Relaxed point defects in Cu2CdSnTe2Se2 (C2)

Each is one defect in a periodic cell, named by the atoms that it adds and removes. Nearby atoms may have rearranged, and its site needn't be the most stable one. Unless it was free, the lattice is the bulk crystal's, which may come from another functional.

Se in place of one Cu atom (Cd6Cu11Se13Sn6Te12, charge +1), loosely relaxed in r2SCAN+rVV10:
48
Lattice="-3.9189 9.03 -5.4119 3.9189 9.03 5.4119 5.405 0 -10.744" pbc="T T T"
Se 2.287 7.48 -14.077
Cu 2.765 8.897 -12.227
Te 1.052 10.603 -11.426
Cd 5.461 11.951 -10.644
Te 3.169 7.487 -10.157
Te 3.215 13.576 -10.159
Cu 1.346 5.915 -9.318
Cu 1.387 12.005 -9.308
Se -0.438 7.428 -8.762
Se 6.227 10.469 -8.594
Se 5.917 5.002 -8.539
Sn 4.056 3.17 -8.098
Sn 4.068 9.136 -8.094
Sn 4.077 15.166 -8.069
Se 1.878 10.424 -7.577
Se 1.907 4.47 -7.505
Cu 0.054 8.925 -6.989
Cu 6.719 11.954 -6.779
Cu 6.765 6.231 -6.619
Te -1.602 10.613 -6.086
Te 4.846 13.51 -5.964
Te 4.826 7.662 -5.87
Cd 2.689 11.775 -5.472
Cd 2.676 5.924 -5.426
Cd -3.766 8.991 -5.445
Cd 2.769 17.986 -5.401
Te 0.454 7.538 -4.847
Te 0.451 13.533 -4.842
Te 7.184 10.513 -4.733
Cu -1.347 5.962 -3.932
Cu 5.314 9.027 -3.781
Se 3.488 4.464 -3.355
Se 3.516 10.546 -3.277
Se -1.307 12.522 -3.104
Sn 1.369 3.073 -2.773
Sn 1.471 9.061 -2.761
Sn 1.333 15.179 -2.693
Se -0.818 4.387 -2.202
Se 5.847 7.456 -2.038
Se -0.634 10.222 -1.828
Cu 4.006 5.968 -1.59
Cu 4.042 12.015 -1.471
Te 2.249 7.522 -0.599
Te 2.22 13.567 -0.614
Cd -0.04 5.962 -0.271
Te 4.426 10.521 0.542
Cu 2.597 8.994 1.476
Se 3.163 7.559 3.305

Se in place of one Cd atom (Cd5Cu12Se13Sn6Te12, charge +2), relaxed in r2SCAN+rVV10:
48
Lattice="-3.9189 9.03 -5.4119 3.9189 9.03 5.4119 5.405 0 -10.744" pbc="T T T"
Se 2.229 7.516 -14.055
Cu 2.82 8.997 -12.245
Te 1.002 10.555 -11.343
Se 5.399 5.815 -10.741
Te 3.235 7.534 -10.22
Te 3.183 13.562 -10.139
Cu 1.397 6.015 -9.286
Cu 1.349 12.001 -9.248
Se -0.382 7.519 -8.678
Se 6.226 10.532 -8.641
Se 6.29 4.495 -8.485
Sn 4.078 3.13 -8.062
Sn 4.116 9.158 -8.04
Sn 4.022 15.176 -8.045
Se 1.939 4.484 -7.485
Se 1.927 10.457 -7.516
Cu 0.107 9.018 -6.873
Cu 6.805 6.034 -6.774
Cu 6.72 12.034 -6.844
Te -1.709 10.599 -5.99
Te 4.921 7.562 -5.936
Te 4.882 13.574 -5.946
Cd 2.705 5.922 -5.376
Cd 2.702 11.882 -5.38
Cd 2.708 17.941 -5.376
Te 0.48 7.552 -4.812
Te 7.125 10.592 -4.759
Te 0.523 13.573 -4.809
Cu -1.395 6.011 -3.974
Cu 5.307 9.019 -3.873
Cu -1.32 12.044 -3.899
Se 3.475 4.483 -3.269
Se 3.483 10.457 -3.246
Sn 1.331 3.134 -2.693
Sn 1.298 9.157 -2.717
Sn 1.39 15.178 -2.707
Se -0.885 4.487 -2.257
Se 5.794 7.518 -2.072
Se -0.815 10.527 -2.114
Cu 4.011 6.017 -1.467
Cu 4.063 12.002 -1.518
Te 2.225 13.556 -0.619
Te 2.179 7.541 -0.531
Cd 0.001 11.945 -0.008
Cd 0.008 17.991 -0.002
Te 4.41 10.56 0.581
Cu 2.595 9.003 1.491
Se 3.185 7.523 3.304

Te in place of one Cu atom (Cd6Cu11Se12Sn6Te13, charge +3), loosely relaxed in r2SCAN+rVV10:
48
Lattice="-3.9189 9.03 -5.4119 3.9189 9.03 5.4119 5.405 0 -10.744" pbc="T T T"
Se 2.295 7.466 -14.086
Cu 2.767 8.928 -12.282
Te 1.063 10.651 -11.482
Cd -1.129 8.987 -10.871
Cd 5.436 11.869 -10.699
Te 3.088 7.548 -10.169
Te 3.231 13.535 -10.138
Cu 1.366 11.992 -9.31
Cu 1.291 5.979 -9.246
Se -0.46 7.511 -8.754
Se 5.651 5.161 -8.595
Se 6.234 10.493 -8.599
Sn 3.944 3.211 -8.119
Sn 4.111 9.095 -8.104
Sn 4.087 15.143 -8.068
Se 1.952 10.449 -7.576
Se 1.804 4.49 -7.46
Cu 0.271 8.873 -6.954
Cu 6.69 11.986 -6.776
Cu 6.757 6.122 -6.651
Te -1.525 10.498 -6.09
Te 4.856 13.552 -5.917
Te 4.877 7.666 -5.85
Cd -3.773 8.952 -5.458
Cd 2.767 5.86 -5.417
Cd 2.761 11.731 -5.438
Te 0.567 13.572 -4.858
Te 0.527 7.455 -4.833
Te 7.205 10.527 -4.756
Cu -1.338 5.953 -3.911
Cu 5.353 9.055 -3.768
Se 3.515 4.454 -3.307
Se 3.55 10.534 -3.228
Te -1.545 12.506 -3.238
Sn 1.535 8.999 -2.772
Sn 1.399 3.061 -2.712
Sn 1.337 15.205 -2.678
Se -0.823 4.362 -2.196
Se 5.861 7.464 -2.046
Se -0.597 10.166 -1.894
Cu 4.045 5.974 -1.548
Cu 3.974 12.018 -1.389
Te 2.248 7.509 -0.564
Te 2.157 13.583 -0.598
Cd -0.137 6.1 -0.406
Te 4.451 10.521 0.598
Cu 2.595 9.012 1.501
Se 3.126 7.528 3.303

Te in place of one Cu atom (Cd6Cu11Se12Sn6Te13, charge +1), loosely relaxed in r2SCAN+rVV10:
48
Lattice="-3.9189 9.03 -5.4119 3.9189 9.03 5.4119 5.405 0 -10.744" pbc="T T T"
Se 2.29 7.484 -14.086
Cu 2.776 8.891 -12.242
Te 1.099 10.66 -11.494
Cd -1.098 9.005 -10.838
Cd 5.476 11.979 -10.605
Te 3.114 7.501 -10.151
Te 3.209 13.584 -10.128
Cu 1.326 5.896 -9.307
Cu 1.374 11.99 -9.326
Se -0.449 7.435 -8.799
Se 5.731 5.161 -8.571
Se 6.25 10.448 -8.594
Sn 4.001 3.245 -8.123
Sn 4.085 9.119 -8.093
Sn 4.085 15.172 -8.052
Se 1.886 10.411 -7.598
Se 1.842 4.474 -7.472
Cu 0.07 8.904 -7.019
Cu 6.711 11.939 -6.781
Cu 6.782 6.229 -6.605
Te -1.585 10.589 -6.123
Te 4.853 13.499 -5.962
Te 4.847 7.693 -5.827
Cd -3.756 8.995 -5.455
Cd 2.711 11.745 -5.492
Cd 2.695 5.938 -5.435
Te 0.461 7.538 -4.857
Te 0.467 13.486 -4.831
Te 7.206 10.524 -4.727
Cu -1.337 5.973 -3.92
Cu 5.36 9.035 -3.722
Se 3.492 4.458 -3.372
Se 3.549 10.553 -3.279
Te -1.486 12.443 -2.99
Sn 1.376 3.073 -2.783
Sn 1.531 9.038 -2.782
Sn 1.328 15.179 -2.717
Se -0.826 4.368 -2.218
Se 5.859 7.446 -1.999
Se -0.541 10.114 -1.712
Cu 4.041 5.909 -1.57
Cu 3.987 12.01 -1.445
Te 2.284 7.486 -0.618
Te 2.203 13.6 -0.612
Cd -0.082 6.036 -0.363
Te 4.447 10.515 0.543
Cu 2.613 8.977 1.448
Se 3.161 7.559 3.298

Te in place of one Cd atom (Cd5Cu12Se12Sn6Te13, charge +2), relaxed in r2SCAN+rVV10:
48
Lattice="-3.9189 9.03 -5.4119 3.9189 9.03 5.4119 5.405 0 -10.744" pbc="T T T"
Se 2.19 7.554 -14.037
Cu 2.825 9.007 -12.228
Te 1.001 10.521 -11.26
Te 3.237 7.533 -10.215
Te 3.215 13.556 -10.098
Cu 1.388 6.055 -9.268
Cu 1.348 12.039 -9.207
Se -0.4 7.533 -8.643
Se 6.215 10.516 -8.623
Se 6.33 4.458 -8.299
Sn 4.096 3.098 -7.985
Sn 4.111 9.14 -8.039
Sn 4.024 15.167 -8.008
Se 1.954 4.492 -7.49
Se 1.931 10.462 -7.514
Cu 0.095 9.062 -6.857
Cu 6.723 12.077 -6.867
Cu 6.878 6.103 -6.667
Te -1.729 10.629 -5.986
Te 4.927 7.561 -5.923
Te 4.889 13.578 -5.904
Cd 2.707 5.918 -5.376
Cd 2.707 11.871 -5.373
Cd 2.702 17.9 -5.374
Te 0.529 13.583 -4.852
Te 0.486 7.563 -4.832
Te 7.143 10.64 -4.772
Cu -1.479 6.121 -4.09
Cu 5.324 9.065 -3.903
Cu -1.294 12.072 -3.899
Se 3.458 4.494 -3.259
Se 3.481 10.456 -3.237
Sn 1.317 3.098 -2.768
Sn 1.297 9.138 -2.708
Sn 1.379 15.165 -2.744
Se -0.914 4.466 -2.469
Se 5.804 7.536 -2.111
Se -0.807 10.522 -2.133
Cu 4.013 6.062 -1.483
Cu 4.065 12.035 -1.543
Te 2.197 13.556 -0.65
Te 2.162 7.533 -0.53
Te 0 5.463 -0.009
Cd 0.003 11.911 -0.002
Cd 0 18 -0.004
Te 4.405 10.523 0.512
Cu 2.589 9.004 1.484
Se 3.212 7.546 3.292

Te in place of one Cd atom (Cd5Cu12Se12Sn6Te13, charge +1, atomic moments summing to 0.7 μB), relaxed in r2SCAN+rVV10:
48
Lattice="-3.9189 9.03 -5.4119 3.9189 9.03 5.4119 5.405 0 -10.744" pbc="T T T"
Se 2.193 7.576 -13.981
Cu 2.872 9.012 -12.15
Te 0.998 10.52 -11.272
Cd 5.392 11.918 -10.738
Cd 5.406 17.985 -10.714
Te 3.303 7.515 -10.166
Te 3.217 13.588 -10.116
Cu 1.427 6.056 -9.262
Cu 1.34 12.069 -9.261
Se -0.378 7.523 -8.65
Se 6.171 10.509 -8.621
Se 6.325 4.465 -8.297
Sn 4.035 9.153 -8.062
Sn 4.098 3.134 -7.958
Sn 4.028 15.164 -8.004
Se 1.93 4.498 -7.471
Se 1.917 10.552 -7.491
Cu 0.122 9.071 -6.888
Cu 6.726 12.069 -6.872
Cu 6.854 6.152 -6.679
Te -1.725 10.6 -5.994
Te 4.905 7.61 -5.925
Te 4.909 13.585 -5.894
Cd 2.717 5.928 -5.367
Cd 2.718 17.878 -5.39
Cd 2.723 11.893 -5.331
Te 0.495 7.583 -4.837
Te 7.165 10.669 -4.752
Te 0.512 13.58 -4.848
Cu -1.509 6.18 -4.129
Cu 5.315 9.114 -3.9
Cu -1.309 12.044 -3.897
Se 3.434 4.488 -3.255
Se 3.469 10.478 -3.191
Sn 1.29 3.075 -2.765
Sn 1.371 15.195 -2.752
Sn 1.304 9.113 -2.681
Se -0.943 4.447 -2.56
Se 5.803 7.534 -2.133
Se -0.791 10.51 -2.12
Cu 4.015 6.059 -1.488
Cu 4.048 12.043 -1.463
Te 2.157 13.582 -0.661
Te 2.108 7.458 -0.525
Te 0.247 5.176 -0.199
Te 4.411 10.459 0.517
Cu 2.53 8.997 1.46
Se 3.2 7.573 3.294

Cu in place of one Se atom (Cd6Cu13Se11Sn6Te12, charge +1), relaxed in r2SCAN+rVV10:
48
Lattice="-3.9189 9.03 -5.4119 3.9189 9.03 5.4119 5.405 0 -10.744" pbc="T T T"
Se 2.246 7.463 -14.061
Cu 2.727 8.98 -12.252
Te 0.958 10.649 -11.499
Cd 5.39 5.75 -10.532
Te 3.199 7.525 -10.179
Te 3.173 13.512 -10.184
Cu 1.356 5.977 -9.255
Cu 1.283 11.972 -9.346
Se -0.424 7.522 -8.701
Se 6.182 10.532 -8.618
Cu 6.661 4.582 -8.52
Sn 4.348 3.406 -8.232
Sn 4.03 9.173 -8.094
Sn 4.022 15.15 -8.062
Se 2.017 4.459 -7.528
Se 1.875 10.516 -7.519
Cu 0.115 8.997 -6.874
Cu 6.721 11.985 -6.768
Cu 6.907 6.207 -6.602
Te 4.865 7.572 -5.968
Te -1.785 10.517 -6.007
Te 4.854 13.554 -5.936
Cd 2.667 5.87 -5.393
Cd 2.649 11.887 -5.366
Cd 2.732 18.002 -5.402
Cd 9.214 8.908 -5.304
Te 0.477 7.539 -4.801
Te 0.431 13.623 -4.793
Te 7.117 10.613 -4.654
Cu -1.095 11.835 -3.97
Cu -1.35 5.964 -3.898
Cu 5.271 8.986 -3.866
Se 3.467 4.485 -3.252
Se 3.471 10.475 -3.253
Sn 1.301 3.165 -2.675
Sn 1.32 9.113 -2.675
Sn 1.378 15.195 -2.663
Se 5.819 7.511 -2.064
Se -0.84 10.468 -2.077
Se -0.833 4.501 -2.044
Cu 4.016 6.038 -1.489
Cu 4.11 12.007 -1.524
Te 2.121 7.491 -0.554
Te 2.251 13.545 -0.598
Cd 0.03 11.923 -0.007
Te 4.427 10.589 0.593
Cu 2.549 9.064 1.4
Se 3.145 7.567 3.203

Cu in place of one Se atom (Cd6Cu13Se11Sn6Te12, charge -1), relaxed in r2SCAN+rVV10:
48
Lattice="-3.9189 9.03 -5.4119 3.9189 9.03 5.4119 5.405 0 -10.744" pbc="T T T"
Se 2.27 7.417 -13.978
Cu 2.766 8.95 -12.198
Te 0.86 10.538 -11.544
Te 3.093 13.486 -10.711
Cd 5.41 17.926 -10.575
Te 3.346 7.454 -10.17
Cd 5.568 5.484 -10.085
Cu 1.297 12.035 -9.503
Cu 1.389 6.05 -9.259
Se -0.398 7.587 -8.699
Se 6.181 10.596 -8.646
Sn 4.17 3.311 -8.305
Sn 3.931 15.02 -8.215
Sn 4.004 9.225 -8.142
Cu 6.574 4.253 -7.941
Se 1.885 10.643 -7.589
Se 1.916 4.461 -7.527
Cu 0.155 9.094 -6.89
Cu 6.894 6.438 -6.845
Cu 6.787 12.058 -6.804
Te 4.828 7.612 -6.009
Te -1.756 10.59 -5.984
Te 4.904 13.598 -5.919
Cd 2.65 17.915 -5.466
Cd 2.674 5.855 -5.413
Cd 2.77 11.891 -5.37
Te 0.514 7.576 -4.834
Te 7.08 10.504 -4.77
Te 0.545 13.596 -4.783
Cu -1.137 11.951 -3.936
Cu -1.279 5.993 -3.826
Cu 5.257 8.961 -3.849
Se 3.47 4.476 -3.275
Se 3.443 10.447 -3.234
Sn 1.277 3.177 -2.68
Sn 1.408 15.233 -2.683
Sn 1.297 9.066 -2.612
Se 5.702 7.468 -2.064
Se -0.849 10.481 -2.111
Se -0.751 4.586 -1.919
Cu 3.942 5.98 -1.451
Cu 4.019 12.029 -1.516
Te 2.231 13.609 -0.563
Te 2.059 7.391 -0.47
Cd 0.024 11.947 -0.054
Te 4.42 10.605 0.57
Cu 2.532 9.102 1.357
Se 3.279 7.733 3.218

Cu in place of one Se atom (Cd6Cu13Se11Sn6Te12, charge -3), loosely relaxed in r2SCAN+rVV10:
48
Lattice="-3.9189 9.03 -5.4119 3.9189 9.03 5.4119 5.405 0 -10.744" pbc="T T T"
Cd 1.549 9.001 -15.996
Se 2.296 7.446 -14.008
Se 3.847 10.961 -12.829
Cu 2.581 8.952 -12.148
Te 0.619 10.332 -11.262
Cd 5.341 11.854 -10.817
Te 3.073 13.561 -10.437
Te 3.504 7.425 -10.231
Cd 6.076 5.791 -9.572
Cu 1.521 6.015 -9.362
Cu 1.291 11.946 -9.403
Se -0.379 7.419 -8.654
Se 6.154 10.516 -8.651
Sn 3.978 15.134 -8.197
Sn 3.988 9.146 -8.127
Sn 4.21 3.184 -8.05
Cu 6.622 3.99 -7.819
Se 1.901 4.447 -7.549
Se 1.89 10.544 -7.51
Cu 6.851 6.255 -7
Cu 0.17 8.932 -6.85
Cu 6.839 12.047 -6.86
Te -1.682 10.574 -6.081
Te 4.865 7.545 -6.023
Te 4.923 13.584 -6.033
Cd 2.622 5.891 -5.453
Cd 2.853 11.828 -5.343
Te 0.681 13.608 -4.873
Te 7.139 10.558 -4.754
Te 0.54 7.597 -4.692
Cu -1.044 12.014 -4.114
Cu 5.326 8.959 -3.927
Cu -1.265 5.937 -3.824
Se 3.456 4.456 -3.328
Se 3.555 10.424 -3.261
Sn 1.248 3.205 -2.692
Sn 1.381 15.14 -2.625
Sn 1.149 9.432 -2.493
Se 5.753 7.471 -2.123
Se -0.727 4.617 -1.884
Cu 3.996 5.962 -1.56
Cu 4.038 11.998 -1.513
Te 2.179 7.457 -0.623
Te 2.173 13.505 -0.517
Cd 6.332 8.735 0.146
Te 4.288 10.597 0.626
Cu 2.495 8.957 1.423
Se 3.291 7.685 3.334

Cu in place of one Se atom (Cd6Cu13Se11Sn6Te12, charge -2, atomic moments summing to 0.7 μB), relaxed in r2SCAN+rVV10:
48
Lattice="-3.9189 9.03 -5.4119 3.9189 9.03 5.4119 5.405 0 -10.744" pbc="T T T"
Cd 1.523 8.943 -16.051
Se 2.271 7.442 -14.013
Se 3.841 10.962 -12.831
Cu 2.561 8.967 -12.161
Te 0.637 10.397 -11.278
Te 3.116 13.564 -10.369
Te 3.454 7.447 -10.226
Cd 5.957 5.816 -9.56
Cu 1.492 5.991 -9.375
Cu 1.293 11.981 -9.39
Se -0.383 7.419 -8.674
Se 6.158 10.522 -8.667
Sn 4.225 3.178 -8.064
Sn 3.994 9.171 -8.134
Sn 3.987 15.125 -8.15
Cu 6.648 3.984 -7.85
Se 1.958 4.463 -7.545
Se 1.889 10.546 -7.517
Cu 6.809 6.229 -6.942
Cu 0.184 8.928 -6.869
Cu 6.849 12.024 -6.864
Te -1.694 10.531 -6.089
Te 4.86 7.576 -6.012
Te 4.916 13.54 -6.028
Cd 2.615 5.917 -5.422
Cd 2.828 11.804 -5.323
Te 0.658 13.603 -4.878
Te 0.528 7.619 -4.686
Te 7.154 10.562 -4.746
Cu -0.99 11.943 -4.124
Cu 5.328 8.968 -3.911
Cu -1.264 5.957 -3.822
Se 3.448 4.471 -3.317
Se 3.565 10.418 -3.237
Sn 1.252 3.206 -2.676
Sn 1.384 15.133 -2.639
Sn 1.16 9.415 -2.467
Se 5.777 7.476 -2.113
Se -0.732 4.613 -1.894
Cu 4.007 5.978 -1.55
Cu 4.072 12.012 -1.533
Te 2.154 7.421 -0.603
Te 2.211 13.522 -0.525
Cd -0.022 11.858 -0.104
Cd 6.354 8.773 0.144
Te 4.299 10.616 0.624
Cu 2.503 8.974 1.39
Se 3.248 7.635 3.281

Cu in place of one Te atom (Cd6Cu13Se12Sn6Te11, charge +1), relaxed in r2SCAN+rVV10:
48
Lattice="-3.9189 9.03 -5.4119 3.9189 9.03 5.4119 5.405 0 -10.744" pbc="T T T"
Se 2.141 7.476 -14.106
Cu 2.858 8.895 -12.341
Cu 1.372 10.567 -11.193
Cd -0.865 9.122 -10.864
Cd 5.304 5.877 -10.71
Te 3.152 13.534 -10.272
Te 3.077 7.631 -10.175
Cu 1.356 5.925 -9.238
Cu 1.369 12.111 -9.146
Se -0.395 7.521 -8.724
Se 6.104 4.444 -8.602
Se 6.269 10.538 -8.642
Sn 4.106 9.2 -8.087
Sn 3.951 15.099 -8.054
Sn 4.176 2.855 -7.703
Se 2.012 4.396 -7.474
Se 1.888 10.485 -7.544
Cu 6.711 6.024 -6.912
Cu 0.082 8.995 -6.889
Cu 6.781 12.031 -6.814
Te 4.893 7.594 -5.971
Te -1.742 10.571 -6.009
Te 4.891 13.542 -5.954
Cd 2.663 5.949 -5.45
Cd 9.223 8.976 -5.38
Cd 2.683 11.895 -5.374
Te 0.455 7.577 -4.801
Te 0.491 13.572 -4.806
Te 7.122 10.638 -4.64
Cu -1.393 12.066 -3.952
Cu -1.402 6.04 -3.943
Cu 5.287 9.03 -3.863
Se 3.457 4.55 -3.298
Se 3.448 10.498 -3.24
Sn 1.332 3.149 -2.698
Sn 1.288 9.153 -2.666
Sn 1.352 15.208 -2.724
Se -0.805 4.523 -2.158
Se -0.914 10.547 -2.123
Se 5.867 7.584 -2.011
Cu 4.083 6.022 -1.458
Cu 4.071 12.011 -1.451
Te 2.149 7.503 -0.594
Te 2.211 13.589 -0.614
Cd 0.023 11.929 -0.015
Te 4.559 10.516 0.58
Cu 2.626 8.997 1.423
Se 3.115 7.509 3.26

Cu in place of one Te atom (Cd6Cu13Se12Sn6Te11, charge -1), relaxed in r2SCAN+rVV10:
48
Lattice="-3.9189 9.03 -5.4119 3.9189 9.03 5.4119 5.405 0 -10.744" pbc="T T T"
Se 2.299 7.561 -14.088
Cu 2.885 8.877 -12.243
Cu 2.11 11.137 -11.397
Cd 5.324 5.942 -10.767
Te 3.119 13.382 -10.385
Te 3.096 7.609 -10.127
Cu 1.365 5.914 -9.264
Cu 1.388 12.106 -9.08
Se 5.968 4.466 -8.694
Se -0.383 7.509 -8.695
Se 6.301 10.524 -8.606
Sn 3.997 15.17 -8.208
Sn 4.113 9.21 -8.074
Sn 4.151 2.761 -7.637
Se 2.047 4.407 -7.521
Se 1.919 10.507 -7.471
Cu 6.676 5.971 -6.963
Cu 0.135 8.988 -6.862
Cu 6.782 12.069 -6.805
Te 4.943 7.581 -5.984
Te -1.696 10.568 -6.007
Te 4.898 13.607 -6.001
Cd 2.702 5.934 -5.497
Cd 9.28 8.955 -5.356
Cd 2.72 17.901 -5.379
Cd 2.75 11.954 -5.323
Te 0.581 7.606 -4.771
Te 0.465 13.538 -4.791
Te 7.198 10.655 -4.687
Cu -1.304 6.091 -3.972
Cu 5.363 9.057 -3.918
Cu -1.498 12.073 -3.931
Se 3.474 4.547 -3.312
Se 3.582 10.515 -3.274
Sn 1.349 3.178 -2.671
Sn 1.341 15.185 -2.726
Sn 1.258 9.385 -2.648
Se -0.806 4.551 -2.191
Se 5.78 7.59 -2.079
Se -1.153 10.731 -1.953
Cu 4.117 12.029 -1.502
Cu 4.074 6.004 -1.448
Te 2.155 7.548 -0.65
Te 2.27 13.608 -0.626
Cd 0.122 11.961 0.057
Te 4.503 10.581 0.596
Cu 2.641 8.969 1.437
Se 3.114 7.482 3.286

Cu in place of one Te atom (Cd6Cu13Se12Sn6Te11, charge -3), relaxed in r2SCAN+rVV10:
48
Lattice="-3.9189 9.03 -5.4119 3.9189 9.03 5.4119 5.405 0 -10.744" pbc="T T T"
Se 2.141 7.357 -14.152
Se 3.745 10.772 -12.698
Cu 2.701 8.706 -12.314
Cu 1.748 10.966 -11.41
Cd -0.301 9.837 -10.349
Te 3.024 13.344 -10.258
Te 3.058 7.559 -10.133
Cu 1.264 5.919 -9.261
Cu 1.151 11.84 -9.217
Se 5.998 4.664 -8.832
Se -0.453 7.531 -8.727
Se 6.256 10.464 -8.706
Sn 4.067 9.169 -8.066
Sn 3.837 15.081 -8.122
Sn 4.167 2.956 -7.84
Se 1.947 4.447 -7.51
Se 1.938 10.495 -7.363
Cu 6.666 5.911 -6.891
Cu 6.719 11.979 -6.878
Cu 0.165 8.888 -6.829
Te 4.895 7.516 -5.973
Te -1.668 10.555 -6.012
Te 4.88 13.551 -6.003
Cd 2.595 5.936 -5.429
Cd 2.773 11.87 -5.207
Te 7.199 10.588 -4.776
Te 0.478 13.493 -4.788
Te 0.507 7.614 -4.636
Cu -1.365 5.963 -4.03
Cu -1.589 12.108 -3.963
Cu 5.478 8.868 -3.873
Se 3.45 4.52 -3.264
Se 3.725 10.403 -3.272
Sn 1.304 3.138 -2.694
Sn 1.371 15.161 -2.729
Sn 1.263 9.598 -2.577
Se -0.851 4.497 -2.181
Se 5.916 7.62 -1.896
Cu 4.149 6.03 -1.463
Cu 4.127 11.913 -1.442
Te 2.206 7.578 -0.713
Te 2.186 13.458 -0.649
Cd -0.067 6.09 -0.169
Cd -0.032 11.802 -0.108
Cd 0.004 17.966 -0.045
Te 4.608 10.442 0.619
Cu 2.654 8.899 1.433
Se 3.122 7.429 3.311

Cu in place of one Cd atom (Cd5Cu13Se12Sn6Te12, charge -1), relaxed in r2SCAN+rVV10:
48
Lattice="-3.9189 9.03 -5.4119 3.9189 9.03 5.4119 5.405 0 -10.744" pbc="T T T"
Se 2.288 7.502 -14.039
Cu 2.874 8.959 -12.19
Te 1.013 10.559 -11.393
Te 3.379 7.42 -10.216
Te 3.184 13.582 -10.189
Cu 1.426 6.02 -9.321
Cu 1.345 12.003 -9.297
Se 6.153 4.614 -8.799
Se -0.387 7.51 -8.696
Se 6.203 10.537 -8.619
Sn 4.116 3.188 -8.096
Sn 4.063 9.123 -8.132
Sn 4.038 15.197 -8.07
Se 1.927 4.489 -7.504
Se 1.933 10.491 -7.508
Cu 6.728 5.98 -6.895
Cu 0.133 8.993 -6.871
Cu 6.805 12.054 -6.826
Te 4.903 7.565 -5.979
Te -1.711 10.571 -6.005
Te 4.896 13.57 -5.971
Cd 2.706 5.906 -5.379
Cd 2.704 11.902 -5.378
Cd 2.705 17.98 -5.378
Te 0.511 7.564 -4.773
Te 0.512 13.57 -4.781
Te 7.123 10.566 -4.741
Cu -1.304 5.969 -3.858
Cu 5.273 8.993 -3.876
Cu -1.4 12.061 -3.917
Se 3.478 4.49 -3.252
Se 3.476 10.495 -3.245
Sn 1.295 3.182 -2.661
Sn 1.375 15.198 -2.686
Sn 1.347 9.125 -2.626
Se 5.797 7.505 -2.058
Se -0.797 10.528 -2.133
Se -0.742 4.603 -1.956
Cu 3.982 6.017 -1.432
Cu 4.06 12.002 -1.449
Te 2.222 13.582 -0.568
Te 2.037 7.427 -0.538
Cu 0.009 5.883 -0.014
Cd 0.001 11.932 -0.008
Cd 0.007 17.951 -0.002
Te 4.393 10.554 0.642
Cu 2.527 8.963 1.445
Se 3.131 7.508 3.287

Cu in place of one Sn atom (Cd6Cu13Se12Sn5Te12, charge -3), loosely relaxed in r2SCAN+rVV10:
48
Lattice="-3.9189 9.03 -5.4119 3.9189 9.03 5.4119 5.405 0 -10.744" pbc="T T T"
Se 2.298 7.535 -14.048
Cu 2.746 9.068 -12.212
Te 0.909 10.702 -11.545
Cd -1.093 9.004 -10.821
Cd 5.365 11.923 -10.741
Cd 5.403 5.798 -10.592
Te 3.2 7.549 -10.184
Te 3.156 13.562 -10.155
Cu 1.287 11.955 -9.364
Cu 1.406 5.952 -9.237
Se -0.414 7.501 -8.694
Se 6.081 4.401 -8.554
Se 6.188 10.509 -8.623
Cu 4.056 3.206 -8.059
Sn 4.051 9.128 -8.059
Sn 4.054 15.2 -8.058
Se 2.03 4.393 -7.556
Se 1.914 10.517 -7.504
Cu 6.72 5.958 -6.87
Cu 0.131 8.987 -6.868
Cu 6.793 11.931 -6.761
Te -1.712 10.562 -5.996
Te 4.954 13.564 -5.958
Te 4.909 7.551 -5.938
Cd 2.704 5.806 -5.53
Cd 2.742 11.92 -5.379
Cd 9.208 9.008 -5.295
Te 0.539 7.532 -4.784
Te 0.513 13.553 -4.778
Te 7.203 10.7 -4.573
Cu -1.346 5.986 -3.921
Cu 5.365 9.066 -3.909
Cu -1.427 12.052 -3.901
Se 3.484 4.508 -3.275
Se 3.526 10.516 -3.248
Sn 1.349 3.151 -2.687
Sn 1.352 9.188 -2.686
Sn 1.354 15.206 -2.686
Se -0.794 4.498 -2.099
Se 5.811 7.536 -2.07
Se -0.821 10.518 -2.127
Cu 4.051 5.989 -1.451
Cu 4.129 12.044 -1.472
Te 2.163 7.531 -0.589
Te 2.192 13.551 -0.596
Te 4.419 10.555 0.621
Cu 2.573 8.986 1.494
Se 3.123 7.504 3.323

Cu in place of one Sn atom (Cd6Cu13Se12Sn5Te12, charge -2, atomic moments summing to 0.8 μB), loosely relaxed in r2SCAN+rVV10:
48
Lattice="-3.9189 9.03 -5.4119 3.9189 9.03 5.4119 5.405 0 -10.744" pbc="T T T"
Se 2.298 7.522 -14.038
Cu 2.758 9.057 -12.205
Te 0.927 10.7 -11.541
Cd -1.093 8.987 -10.84
Cd 5.384 11.915 -10.742
Cd 5.397 5.8 -10.594
Te 3.205 7.547 -10.176
Te 3.179 13.571 -10.164
Cu 1.318 11.969 -9.358
Cu 1.378 5.98 -9.242
Se -0.43 7.517 -8.695
Se 6.194 10.51 -8.62
Se 6.068 4.417 -8.529
Cu 4.056 3.181 -8.06
Sn 4.053 9.13 -8.058
Sn 4.054 15.185 -8.059
Se 2.042 4.413 -7.588
Se 1.911 10.514 -7.503
Cu 6.739 5.983 -6.875
Cu 0.118 8.998 -6.864
Cu 6.777 11.957 -6.762
Te -1.733 10.563 -5.978
Te 4.929 13.571 -5.953
Te 4.904 7.545 -5.943
Cd 2.711 5.802 -5.527
Cd 2.724 11.915 -5.376
Cd 9.205 8.989 -5.275
Te 0.543 7.526 -4.795
Te 0.495 13.554 -4.774
Te 7.181 10.699 -4.577
Cu -1.338 5.986 -3.92
Cu 5.353 9.054 -3.914
Cu -1.43 12.061 -3.882
Se 3.484 4.497 -3.278
Se 3.521 10.509 -3.25
Sn 1.35 3.14 -2.686
Sn 1.352 9.166 -2.687
Sn 1.352 15.197 -2.686
Se -0.789 4.491 -2.095
Se 5.81 7.522 -2.078
Se -0.817 10.512 -2.125
Cu 4.041 5.988 -1.452
Cu 4.133 12.058 -1.493
Te 2.159 7.527 -0.579
Te 2.21 13.552 -0.599
Te 4.438 10.56 0.603
Cu 2.587 8.998 1.491
Se 3.137 7.52 3.323
